Relaxed structures from a DFT study of these cases:
- an O vacancy with added 2 H near the interface of amorphous Al2O3 on amorphous In3GaZn2O8
- an O vacancy near the interface of amorphous Al2O3 on amorphous In3GaZn2O8

They can include metastable forms and reference structures, such as a clean host or a free molecule. Learned potentials proposed many of the starting structures, and made any amorphous part.

A periodic cell (Al52Ga10H2In30O157Zn20), relaxed in r2SCAN:
271
Lattice="11 0 0 0 11 0 0 0 26.1985" pbc="T T T"
O 0.42 10.142 0.208
O 7.541 9.438 0.283
In 8.263 3.525 0.37
In 2.537 3.728 0.613
O 5.564 7.101 0.596
Zn 6.933 0.212 0.817
Zn 3.598 0.369 0.787
O 9.289 5.186 0.947
Ga 5.731 5.222 1.064
In 3.504 7.449 1.099
In 9.402 9.151 1.146
O 5.993 3.161 1.158
O 1.37 7.776 1.189
O 3.856 5.193 1.419
In 0.141 6.064 1.459
Zn 0.028 2.482 1.609
O 9.16 2.269 1.728
O 3.304 9.693 1.728
O 3.306 2.057 1.921
Zn 1.366 9.76 1.97
O 1.052 3.985 2.306
O 9.446 7.489 2.435
O 5.862 0.111 2.451
O 0.863 0.832 2.56
O 8.858 10.565 2.588
O 6.562 5.614 2.744
Zn 8.485 5.719 2.663
In 5.337 2.119 2.812
O 3.966 7.259 3.163
Zn 4.088 5.171 3.41
Ga 10.344 0.135 3.511
Ga 2.339 1.576 3.468
Zn 8.856 2.756 3.549
O 0.582 6.533 3.635
O 0.239 9.466 3.626
In 4.307 9.477 3.562
O 7.162 1.976 3.962
O 9.441 4.534 4.008
Ga 10.188 7.741 4.144
O 4.708 3.533 4.213
O 6.172 8.916 4.194
In 7.267 10.706 4.166
O 3.546 0.391 4.264
In 0.646 4.443 4.333
Zn 2.335 7.139 4.287
O 10.048 1.536 4.615
In 6.414 6.878 4.556
O 2.654 5.307 4.837
O 1.778 2.593 4.896
O 8.535 7.144 5.041
O 2.968 8.734 5.21
Zn 1.194 9.496 5.356
In 6.312 2.886 5.644
O 8.842 10.173 5.581
O 6.843 5.002 5.687
O 10.851 8.119 5.909
Zn 4.287 0.513 6.045
O 6.319 0.485 5.98
In 8.95 5.024 6.058
In 3.156 3.903 6.192
O 0.096 4.848 6.321
O 5.171 6.956 6.276
In 9.163 1.057 6.471
Zn 1.192 1.586 6.512
O 4.513 2.382 6.619
O 8.147 2.965 6.743
O 1.235 10.656 6.845
In 8.867 8.427 6.863
Zn 0.387 6.579 7.069
In 3.893 8.275 7.128
Zn 5.86 5.501 7.324
O 10.642 1.905 7.553
O 4.277 10.321 7.618
O 2.119 2.856 7.718
O 9.369 6.45 7.663
O 1.795 7.769 7.86
O 7.16 8.755 8.025
In 6.41 10.767 7.996
O 4.175 4.734 8.082
Ga 0.941 9.479 8.196
O 8.34 0.553 8.36
In 3.981 2.567 8.706
In 7.771 2.776 8.841
O 10.181 9.177 8.779
O 5.934 1.725 8.892
O 6.835 4.827 8.913
In 0.387 3.031 9.08
Zn 8.641 5.606 9.249
O 4.354 8.063 9.258
O 9.452 3.852 9.665
Zn 2.308 7.502 9.8
O 1.795 9.674 9.832
In 3.925 10.138 9.87
O 3.222 1.111 10.021
In 6.56 8.205 9.964
In 9.28 0.063 10.123
In 4.858 5.188 10.063
O 6.042 10.254 10.198
Ga 10.176 8.053 10.322
O 10.822 1.381 10.413
O 1.867 3.716 10.36
O 8.516 7.214 10.4
O 0.55 6.904 10.586
Zn 1.45 0.435 10.671
O 4.646 3.239 10.721
O 7.954 1.647 10.843
Zn 5.967 1.613 10.901
O 3.221 6.296 11.049
O 6.021 6.502 11.161
Ga 3.007 2.696 11.548
O 9.873 9.523 11.496
In 9.267 2.917 11.789
In 1.454 5.289 11.799
O 3.703 9.545 12.006
Zn 7.896 6.356 12.108
O 2.081 1.249 12.338
In 4.471 7.493 12.285
O 10.868 3.99 12.353
O 7.94 4.486 12.491
O 6.239 8.601 12.617
O 5.275 1.24 12.663
O 2.872 4.027 12.831
Zn 5.496 10.364 12.767
O 9.985 1.402 13.295
Ga 9.912 8.972 13.273
O 8.692 7.57 13.453
Ga 0.802 1.421 13.601
In 2.432 9.497 13.645
O 0.611 8.384 13.714
O 0.916 5.655 13.979
O 3.372 7.549 13.989
O 5.663 3.921 14.139
Al 10.952 4.218 14.074
Ga 5.855 2.075 14.168
Al 7.522 4.214 14.185
Zn 3.827 4.495 14.319
O 7.66 2.422 14.467
In 7.117 8.503 14.529
O 6.333 10.444 14.648
O 1.26 10.946 14.61
O 0.895 2.882 14.717
O 9.399 9.923 14.801
O 9.411 4.524 14.859
Al 0.737 7.078 14.911
In 9.1 1.08 15.2
O 7.256 5.729 15.242
O 3.012 9.379 15.73
Al 8.956 5.933 15.848
O 10.18 7.236 15.815
Al 3.599 7.635 15.833
O 5.192 1.554 15.876
O 4.01 5.765 15.856
O 5.582 7.69 15.883
O 1.882 6.868 16.211
Al 6.11 0.059 16.26
O 2.972 3.51 16.269
Al 5.747 5.856 16.278
Al 9.738 8.939 16.277
Al 1.766 10.507 16.301
Al 1.193 2.629 16.462
O 8.046 8.487 16.585
O 10.351 2.066 16.685
Al 2.355 5.181 16.681
O 7.78 0.42 16.786
O 2.025 1.137 16.895
Al 4.51 2.85 16.912
O 5.731 4.155 17.034
O 0.231 9.693 16.989
O 0.635 4.273 17.096
O 8.834 5.09 17.402
Al 6.501 8.278 17.432
O 5.457 9.845 17.376
Al 9.766 3.549 17.48
O 3.829 7.743 17.845
O 8.025 2.865 17.945
O 6.592 6.41 17.871
Al 7.206 4.431 17.972
O 2.541 10.243 18.238
Al 4.055 9.396 18.347
Al 7.893 1.188 18.377
O 4.228 2.033 18.439
O 2.562 5.282 18.437
Al 2.578 1.129 18.702
Al 0.791 9.566 18.728
O 1.437 2.515 18.89
Al 2.72 6.938 18.957
Al 1.156 4.327 19.103
O 6.454 0.557 19.192
O 10.223 3.448 19.249
O 1.321 7.953 19.209
O 6.82 8.519 19.203
O 9.314 0.844 19.379
O 10.109 8.987 19.369
H 6.886 4.665 19.532
O 0.066 5.689 19.529
Al 10.889 1.795 19.593
Al 7.146 6.797 19.603
O 0.694 0.126 19.658
Al 5.067 1.511 19.974
O 8.816 6.523 20.036
Al 10.656 7.354 19.975
O 4.521 9.313 20.128
Al 9.573 4.881 20.208
Al 6.372 9.951 20.295
Al 9.492 10.329 20.312
O 3.362 0.826 20.368
O 3.47 6.742 20.542
H 8.241 3.916 20.838
O 5.955 6.292 20.834
O 1.879 4.289 20.913
O 5.881 2.782 21.013
O 7.961 10.176 21.083
O 0.408 1.91 21.345
Al 4.848 7.722 21.294
O 5.522 0.293 21.394
Al 5.991 4.569 21.424
Al 3.78 10.429 21.507
Al 0.905 0.186 21.55
O 2.045 9.832 21.588
Al 2.944 5.493 21.653
O 0.137 7.402 21.694
O 10.367 10.399 21.828
O 10.067 4.702 21.89
O 6.213 8.694 21.923
Al 1.386 3.103 22.132
Al 6.46 1.538 22.35
O 4.328 4.55 22.252
Al 1.695 8.195 22.423
O 8.148 2.081 22.633
Al 8.676 3.833 22.614
O 3.662 8.325 22.559
Al 0.258 5.793 22.719
Al 7.549 9.519 22.676
O 7.143 4.783 22.839
O 1.994 6.385 22.829
O 2.8 2.333 22.942
O 3.951 10.868 23.35
O 1 0.415 23.491
Al 4.116 3.341 23.535
O 0.901 4.098 23.452
O 8.968 8.852 23.535
Al 10.415 9.989 23.524
O 6.934 10.986 23.555
O 5.579 2.352 23.7
Al 2.641 0.851 23.907
O 0.733 8.805 23.901
O 5.048 6.434 24.007
O 10.217 5.934 24.149
Al 6.571 5.716 24.246
Al 4.137 7.872 24.194
Al 8.627 1.592 24.291
O 9.296 3.384 24.405
Al 5.381 10.731 24.396
Al 9.312 7.361 24.538
O 9.815 0.332 24.625
O 5.383 9.03 24.837
Al 10.953 4.127 24.927
O 7.6 7.038 24.878
O 4.004 3.369 25.303
O 2.819 8.041 25.342
Al 0.508 0.719 25.395
O 2.333 0.81 25.599
O 7.47 1.783 25.635
Al 5.687 2.562 25.596
O 6.566 4.564 25.583
Al 1.031 8.461 25.671
O 0.319 2.462 25.843
Al 6.561 8.154 25.836
O 5.193 0.731 25.857
O 10.255 7.886 25.914
O 1.054 5.026 26.035

A periodic cell (Al52Ga10H2In30O157Zn20, charge +4), relaxed in r2SCAN:
271
Lattice="11 0 0 0 11 0 0 0 26.1985" pbc="T T T"
O 0.239 9.991 0.241
O 7.561 9.514 0.326
In 8.106 3.525 0.435
O 5.362 7.109 0.361
Zn 3.57 0.296 0.779
In 2.466 3.684 0.762
O 9.179 5.112 1.005
Ga 5.621 5.26 1.052
In 9.397 9.008 1.125
Zn 7.467 0.387 1.167
O 5.933 3.201 1.171
In 3.366 7.421 1.164
O 1.243 7.689 1.182
O 3.764 5.199 1.454
In 0.046 5.953 1.465
O 8.98 2.076 1.653
Zn 10.896 2.266 1.715
O 3.221 9.64 1.749
O 3.23 1.982 1.924
Zn 1.284 9.727 1.995
O 0.889 3.863 2.287
O 5.917 0.123 2.39
O 9.432 7.393 2.41
O 0.788 0.695 2.64
O 8.824 10.493 2.571
O 6.468 5.723 2.684
Zn 8.396 5.681 2.716
In 5.273 2.07 2.809
O 3.944 7.239 3.177
Ga 2.285 1.472 3.486
Zn 8.828 2.719 3.512
Zn 4.116 5.182 3.452
O 0.56 6.437 3.622
O 0.182 9.346 3.629
In 4.261 9.438 3.567
Ga 10.216 10.968 3.713
O 7.129 1.972 3.937
O 9.391 4.49 4
Ga 10.189 7.654 4.125
O 3.615 0.39 4.243
O 4.703 3.52 4.202
O 6.127 8.928 4.222
In 7.208 10.704 4.177
Zn 2.298 7.08 4.306
In 0.61 4.365 4.351
O 10.028 1.56 4.585
In 6.394 6.899 4.576
O 2.617 5.252 4.818
O 1.769 2.539 4.887
O 8.523 7.143 5.011
O 2.936 8.7 5.185
Zn 1.164 9.434 5.35
O 8.965 10.222 5.439
In 6.321 2.903 5.619
O 6.835 5.01 5.659
O 10.849 8.053 5.901
Zn 4.331 0.511 6.037
O 6.396 0.504 6.007
In 8.934 5.024 6.062
In 3.167 3.861 6.16
O 5.122 6.916 6.249
O 0.064 4.801 6.337
In 9.136 1.099 6.46
Zn 1.207 1.54 6.518
O 4.547 2.369 6.617
O 8.142 2.995 6.758
In 8.91 8.436 6.811
O 1.271 10.618 6.806
Zn 0.388 6.534 7.089
In 3.866 8.263 7.085
Zn 5.844 5.48 7.303
O 10.657 1.817 7.575
O 4.315 10.312 7.597
O 2.128 2.837 7.691
O 9.358 6.461 7.652
O 1.782 7.758 7.852
O 7.17 8.789 7.887
In 6.427 10.799 8.018
O 4.177 4.715 8.076
Ga 0.933 9.474 8.172
O 8.347 0.575 8.373
In 3.995 2.578 8.69
In 7.779 2.808 8.849
O 10.173 9.213 8.767
O 5.947 1.728 8.938
O 6.833 4.878 8.923
In 0.386 3.052 9.018
O 4.371 8.027 9.177
Zn 8.666 5.628 9.254
O 9.471 3.883 9.662
In 6.556 8.099 9.745
Zn 2.321 7.533 9.786
O 1.8 9.692 9.796
In 3.917 10.135 9.792
O 3.237 1.121 9.995
In 4.847 5.239 10.042
In 9.307 0.116 10.134
O 6.061 10.119 10.223
O 1.835 3.737 10.325
Ga 10.184 8.096 10.304
O 8.523 7.256 10.387
O 10.831 1.447 10.451
Zn 1.45 0.453 10.621
O 0.561 6.953 10.583
O 4.63 3.294 10.724
O 7.978 1.731 10.879
Zn 5.994 1.843 10.935
O 3.249 6.345 11.047
O 6.045 6.569 11.157
Ga 2.97 2.707 11.495
O 9.915 9.548 11.517
In 1.474 5.34 11.727
In 9.34 2.995 11.784
O 3.746 9.501 11.914
Zn 7.917 6.501 12.131
O 2.107 1.227 12.301
In 4.53 7.506 12.3
Zn 5.657 10.327 12.277
O 10.841 4.182 12.408
O 8.011 4.619 12.544
O 5.359 1.144 12.607
O 2.823 4.04 12.768
O 6.256 8.632 12.828
O 10.044 1.492 13.324
Ga 10.043 8.977 13.278
Ga 0.858 1.397 13.59
O 8.782 7.599 13.562
In 2.575 9.549 13.627
O 0.726 8.417 13.775
O 5.528 3.818 14.002
Al 7.244 4.221 14.038
O 3.487 7.623 14.034
Ga 5.905 1.939 14.127
Al 0.198 4.255 14.089
O 1.154 5.69 14.071
Zn 3.737 4.428 14.305
O 7.664 2.546 14.45
In 7.307 8.79 14.559
O 1.405 10.968 14.613
O 1.12 2.881 14.658
O 9.537 9.957 14.824
O 6.878 10.821 14.781
Al 0.866 7.116 14.967
In 9.062 1.123 15.149
O 9.893 4.493 15.255
O 7.353 5.605 15.25
O 5.12 1.536 15.809
Al 9.045 5.939 15.773
Al 3.713 7.705 15.841
O 3.209 9.456 15.768
O 4.127 5.835 15.866
O 10.265 7.243 15.884
O 5.819 7.71 15.969
Al 6.272 0.311 16.339
O 3.086 3.595 16.251
Al 5.834 5.873 16.26
O 2.014 6.976 16.288
Al 9.905 8.977 16.288
Al 1.922 10.56 16.286
Al 1.396 2.653 16.381
O 10.493 2.12 16.598
Al 2.532 5.294 16.706
O 8.198 8.691 16.708
O 2.167 1.195 16.903
Al 4.541 2.807 16.883
O 5.849 4.022 16.866
O 7.766 1.074 16.952
Al 10.166 3.797 17.021
O 0.395 9.713 16.968
O 0.89 4.353 17.098
O 5.591 10.017 17.324
O 8.841 4.968 17.413
Al 6.6 8.534 17.381
Al 7.221 4.409 17.831
O 4.064 7.815 17.897
O 6.561 6.074 18.023
O 2.636 10.31 18.21
Al 4.169 9.522 18.285
O 4.274 2.059 18.462
O 2.733 5.378 18.499
Al 2.587 1.172 18.736
Al 7.857 1.37 18.651
Al 0.957 9.628 18.677
O 1.502 2.602 18.906
O 10.16 3.403 18.943
O 7.502 3.165 19.06
Al 1.323 4.39 19.051
Al 3.022 7.017 19.062
O 1.58 8.019 19.201
O 6.745 8.49 19.161
O 6.437 0.586 19.272
O 0.047 5.759 19.331
O 10.248 8.944 19.311
O 9.336 0.835 19.396
O 0.776 0.198 19.539
Al 10.906 1.828 19.46
Al 6.821 6.813 19.591
Al 9.663 4.81 19.846
H 6.87 3.114 19.883
Al 0.049 7.441 19.867
Al 5.015 1.515 20.028
O 4.517 9.575 20.042
O 8.45 6.195 20.069
Al 9.47 10.253 20.238
Al 6.284 9.965 20.32
O 3.305 0.95 20.45
O 3.522 6.744 20.747
O 1.729 4.357 20.942
O 5.91 6.11 20.902
O 5.925 2.923 20.972
H 8.482 6.247 21.041
O 7.931 10.1 21.012
O 0.338 1.905 21.243
O 5.535 0.413 21.449
Al 0.875 0.189 21.461
O 2.001 9.809 21.511
Al 3.728 10.456 21.473
O 9.77 4.556 21.569
O 0.107 7.341 21.592
Al 5.799 4.542 21.747
O 10.355 10.353 21.72
Al 2.803 5.497 21.756
Al 4.895 7.441 21.867
O 6.164 8.689 21.901
Al 1.245 3.071 22.113
Al 6.478 1.609 22.429
O 4.137 4.507 22.408
Al 1.669 8.202 22.478
Al 0.059 5.744 22.592
O 8.113 2.3 22.726
O 3.538 8.367 22.694
Al 7.502 9.573 22.657
O 7.114 4.854 22.921
O 1.803 6.339 22.906
Al 8.775 4.109 23.018
O 2.582 2.342 23.069
O 3.912 10.906 23.291
O 0.899 0.356 23.393
O 0.528 4.059 23.361
Al 10.396 10.027 23.444
O 6.932 0.065 23.546
O 8.919 8.904 23.469
O 9.612 5.906 23.634
O 5.101 6.666 23.578
O 5.484 2.429 23.675
Al 3.936 3.267 23.663
Al 2.523 0.74 23.9
O 0.653 8.784 23.88
Al 8.545 1.579 24.327
Al 6.494 5.847 24.297
Al 4.085 7.974 24.327
Al 9.157 7.393 24.43
Al 5.33 10.828 24.397
O 9.761 0.324 24.603
O 9.297 3.362 24.628
O 7.472 7.177 24.906
O 5.339 9.13 24.855
Al 0.029 3.769 25.043
O 3.886 3.357 25.394
O 2.72 7.963 25.374
Al 0.425 0.54 25.463
O 2.223 0.481 25.569
O 7.362 1.808 25.629
O 6.407 4.659 25.567
Al 5.579 2.534 25.652
Al 0.925 8.344 25.658
O 5.011 0.814 25.791
O 10.203 7.671 25.79
O 0.369 2.26 25.936
Al 6.496 8.3 25.925
O 0.961 4.909 25.992

A periodic cell (Al52Ga10H2In30O157Zn20, charge +4), relaxed in r2SCAN:
271
Lattice="11 0 0 0 11 0 0 0 26.1985" pbc="T T T"
O 5.246 7.071 0.239
O 0.208 9.973 0.242
O 7.504 9.455 0.342
In 8.08 3.51 0.435
In 2.435 3.658 0.746
Zn 3.553 0.272 0.788
O 9.134 5.116 0.984
Ga 5.57 5.23 1.006
Zn 7.4 0.343 1.136
In 9.357 8.986 1.131
O 5.906 3.19 1.153
In 3.29 7.385 1.206
O 1.17 7.678 1.217
O 3.725 5.175 1.454
In 0.008 5.918 1.48
O 8.976 2.088 1.653
Zn 10.884 2.25 1.703
O 3.185 9.614 1.755
O 3.206 1.969 1.92
Zn 1.246 9.727 1.997
O 0.864 3.856 2.285
O 5.874 0.111 2.39
O 9.398 7.377 2.419
O 0.767 0.688 2.642
O 6.425 5.748 2.624
O 8.788 10.496 2.552
Zn 8.352 5.672 2.701
In 5.249 2.065 2.804
O 3.929 7.223 3.186
Ga 2.261 1.467 3.489
Zn 8.808 2.725 3.503
Zn 4.104 5.17 3.451
O 0.54 6.425 3.634
O 0.143 9.344 3.627
In 4.239 9.439 3.565
Ga 10.175 10.965 3.712
O 7.109 1.969 3.922
O 9.363 4.5 3.991
Ga 10.168 7.645 4.124
O 3.595 0.39 4.244
O 4.693 3.513 4.197
O 6.106 8.928 4.216
In 7.185 10.707 4.172
Zn 2.277 7.069 4.326
In 0.591 4.353 4.354
O 10.011 1.569 4.573
In 6.375 6.899 4.565
O 2.603 5.241 4.818
O 1.756 2.537 4.891
O 8.499 7.149 5.015
O 2.912 8.701 5.175
Zn 1.14 9.439 5.337
O 8.952 10.237 5.422
In 6.309 2.899 5.613
O 6.816 5.01 5.642
O 10.834 8.054 5.898
Zn 4.313 0.522 6.036
O 6.379 0.514 6
In 8.916 5.032 6.057
In 3.153 3.867 6.175
O 5.099 6.907 6.233
O 0.045 4.803 6.334
In 9.135 1.113 6.455
Zn 1.2 1.545 6.529
O 4.537 2.377 6.622
O 8.127 3.004 6.755
In 8.901 8.444 6.806
O 1.257 10.622 6.794
Zn 0.372 6.536 7.089
In 3.858 8.265 7.07
Zn 5.834 5.482 7.298
O 10.647 1.835 7.58
O 9.345 6.465 7.649
O 4.308 10.314 7.585
O 2.123 2.837 7.702
O 1.776 7.761 7.84
O 7.156 8.801 7.862
In 6.42 10.815 8.013
O 4.174 4.721 8.086
Ga 0.931 9.477 8.162
O 8.345 0.579 8.363
In 3.997 2.589 8.702
O 10.17 9.22 8.751
O 5.952 1.739 8.949
In 7.782 2.818 8.851
O 6.827 4.904 8.925
In 0.388 3.059 9.036
O 4.375 8.024 9.154
Zn 8.673 5.633 9.261
O 9.469 3.887 9.666
In 6.558 8.094 9.716
Zn 2.323 7.538 9.775
O 1.801 9.695 9.784
In 3.915 10.13 9.772
O 3.257 1.118 9.996
In 9.326 0.127 10.115
In 4.854 5.255 10.053
O 6.059 10.111 10.207
O 1.861 3.751 10.321
Ga 10.188 8.108 10.294
O 10.852 1.446 10.447
O 8.525 7.274 10.375
Zn 1.473 0.46 10.628
O 0.56 6.954 10.559
O 4.645 3.304 10.736
O 7.991 1.731 10.876
Zn 6.008 1.866 10.957
O 3.261 6.371 11.044
O 6.053 6.606 11.172
Ga 2.979 2.732 11.51
O 9.944 9.567 11.498
In 1.485 5.363 11.721
In 9.334 2.989 11.814
O 3.746 9.508 11.903
Zn 7.933 6.537 12.136
Zn 5.645 10.343 12.226
O 2.133 1.24 12.305
In 4.542 7.524 12.317
O 10.88 4.139 12.38
O 8.016 4.647 12.521
O 5.424 1.148 12.645
O 2.865 4.085 12.761
O 6.23 8.694 12.899
O 10.072 1.49 13.34
Ga 10.078 9.006 13.264
O 8.785 7.664 13.531
Ga 0.88 1.399 13.597
In 2.604 9.566 13.639
O 0.759 8.442 13.76
Al 7.266 4.242 14.024
O 1.136 5.724 13.993
O 3.485 7.632 14.041
O 5.563 3.799 14.065
Al 0.243 4.25 14.058
Ga 5.995 1.904 14.18
Zn 3.77 4.393 14.323
O 7.739 2.579 14.401
O 1.2 2.899 14.633
In 7.355 8.891 14.571
O 1.439 10.974 14.627
O 9.584 9.972 14.819
Al 0.898 7.125 14.938
O 7.021 10.939 14.943
In 9.082 1.148 15.186
O 9.935 4.484 15.213
O 7.395 5.631 15.222
Al 9.094 5.932 15.75
O 10.29 7.257 15.847
Al 3.741 7.697 15.841
O 3.231 9.446 15.815
O 5.197 1.572 15.862
O 4.175 5.848 15.904
O 5.819 7.754 15.952
O 3.151 3.611 16.256
Al 5.9 5.913 16.253
O 2.031 6.953 16.273
Al 9.932 8.982 16.278
Al 1.94 10.556 16.303
Al 1.464 2.648 16.356
Al 6.374 0.422 16.515
O 10.572 2.11 16.553
Al 2.567 5.291 16.74
O 8.218 8.743 16.694
O 2.264 1.196 16.866
Al 4.631 2.875 16.889
Al 10.221 3.788 16.973
O 5.918 4.099 16.958
O 0.418 9.704 16.98
O 7.803 1.338 17.072
O 0.94 4.342 17.055
O 8.937 5.003 17.37
Al 6.624 8.538 17.361
O 5.619 10.047 17.365
Al 7.32 4.488 17.884
O 4.044 7.802 17.919
O 6.722 6.218 17.95
Al 4.159 9.516 18.265
O 2.621 10.322 18.25
O 4.353 2.109 18.45
O 2.674 5.378 18.55
Al 2.717 1.217 18.672
Al 0.932 9.598 18.704
Al 7.904 1.667 18.798
O 1.578 2.549 18.9
O 10.374 3.403 18.903
Al 1.196 4.349 19.042
Al 2.964 7.027 19.054
O 6.762 8.537 19.142
O 7.843 3.491 19.209
O 6.503 0.685 19.257
O 1.528 7.988 19.271
O 10.195 8.925 19.294
O 10.921 5.714 19.353
O 9.336 0.931 19.471
Al 10.976 1.789 19.464
O 0.667 0.102 19.606
Al 6.942 6.879 19.562
Al 9.466 4.644 19.78
Al 10.935 7.39 19.867
Al 5.076 1.544 20.018
O 4.524 9.542 20.036
O 8.494 6.293 20.151
Al 6.308 10.024 20.222
Al 9.488 10.298 20.22
H 4.939 5.912 20.283
O 3.36 0.97 20.392
O 5.894 5.744 20.531
O 3.672 6.697 20.741
O 1.717 4.345 20.943
O 7.925 10.083 20.984
O 5.882 2.749 21.081
H 8.596 6.326 21.117
O 0.373 1.874 21.252
O 5.544 0.294 21.417
Al 3.74 10.525 21.422
Al 0.835 0.151 21.497
O 9.734 4.49 21.532
O 2.022 9.822 21.537
O 0.05 7.344 21.602
Al 5.845 4.348 21.712
Al 2.815 5.454 21.754
O 10.317 10.32 21.756
O 6.239 8.487 21.852
Al 4.771 7.583 22
Al 1.246 3.058 22.113
Al 6.458 1.534 22.422
O 4.169 4.468 22.375
Al 0.02 5.703 22.52
Al 1.598 8.203 22.5
Al 7.486 9.519 22.608
O 8.086 2.259 22.751
O 7.1 4.859 22.85
O 1.786 6.326 22.837
O 3.441 8.35 22.825
Al 8.76 4.067 22.987
O 2.574 2.321 23.068
O 0.511 4.047 23.349
O 3.907 10.918 23.263
O 0.868 0.337 23.431
O 8.877 8.865 23.473
Al 10.334 9.995 23.472
O 6.888 10.986 23.523
Al 3.944 3.228 23.65
O 9.584 5.875 23.593
O 5.051 6.633 23.553
O 5.482 2.374 23.701
Al 2.508 0.714 23.899
O 0.603 8.766 23.904
Al 6.462 5.81 24.25
Al 8.543 1.575 24.348
Al 9.125 7.348 24.416
Al 4.042 7.878 24.45
Al 5.301 10.792 24.391
O 9.726 0.296 24.625
O 9.277 3.348 24.624
O 5.291 9.094 24.84
O 7.432 7.133 24.883
Al 0.012 3.758 25.029
Al 0.416 0.516 25.445
O 3.868 3.333 25.382
O 2.636 7.892 25.423
O 6.376 4.625 25.522
O 2.218 0.448 25.571
O 7.35 1.766 25.646
Al 5.56 2.493 25.643
Al 0.863 8.319 25.684
O 5.002 0.769 25.8
O 10.148 7.646 25.79
O 0.367 2.243 25.918
Al 6.455 8.256 25.896
O 0.932 4.896 25.991
